Relaxed crystal structures

CuZn8Be8Ge16N32 (P2), no spin, relaxed in r2SCAN:
{"group": "P2", "cell": {"a": 8.772, "b": 8.742, "c": 8.789, "beta": 90.2}, "sites": [["Cu", "1a", 0, 0.1804, 0], ["Zn", "1a", 0, 0.934, 0], ["Zn", "1b", 0, -0.0033, 0.5], ["Zn", "1c", 0.5, 0.0003, 0], ["Zn", "1d", 0.5, -0.001, 0.5], ["Zn", "2e", 0.2513, 0.5005, 0.2518], ["Zn", "2e", 0.2512, 0.5009, 0.7492], ["Ge", "1a", 0, 0.5059, 0], ["Ge", "1b", 0, 0.5049, 0.5], ["Ge", "1c", 0.5, 0.4984, 0], ["Ge", "1d", 0.5, 0.5, 0.5], ["Ge", "2e", 0.2511, 0.0014, 0.2505], ["Ge", "2e", 0.2534, -0.0033, 0.7464], ["Be", "2e", 0.2634, 0.251, -0.0044], ["Be", "2e", 0.2538, 0.2504, 0.4988], ["Be", "2e", 0.0005, 0.7459, 0.2549], ["Be", "2e", 0.4999, 0.7491, 0.2517], ["Ge", "2e", 0.2584, 0.7457, -0.0003], ["Ge", "2e", 0.2511, 0.7501, 0.4986], ["Ge", "2e", -0.0021, 0.2546, 0.2664], ["Ge", "2e", 0.5004, 0.2497, 0.2516], ["N", "2e", 0.1174, 0.3693, 0.1184], ["N", "2e", 0.6196, 0.3667, 0.1154], ["N", "2e", 0.1253, 0.3709, 0.6072], ["N", "2e", 0.6205, 0.3657, 0.6146], ["N", "2e", 0.3888, 0.6308, 0.1227], ["N", "2e", 0.8833, 0.6359, 0.121], ["N", "2e", 0.3859, 0.6341, 0.6203], ["N", "2e", 0.8856, 0.6344, 0.6217], ["N", "2e", 0.3719, 0.8663, 0.3641], ["N", "2e", 0.871, 0.8639, 0.365], ["N", "2e", 0.3742, 0.8648, 0.8639], ["N", "2e", 0.862, 0.8551, 0.8574], ["N", "2e", 0.1368, 0.1332, 0.3746], ["N", "2e", 0.6339, 0.133, 0.3732], ["N", "2e", 0.1491, 0.1447, 0.8553], ["N", "2e", 0.6353, 0.1349, 0.8717]]}

ZnBeGe2N4 (I-4), relaxed in MS2:
{"group": "I-4", "cell": {"a": 4.346, "c": 8.652}, "sites": [["Zn", "2a", 0, 0, 0], ["Be", "2c", 0, 0.5, 0.25], ["Ge", "2b", 0, 0, 0.5], ["Ge", "2d", 0, 0.5, 0.75], ["N", "8g", 0.2277, 0.2443, 0.3653]]}
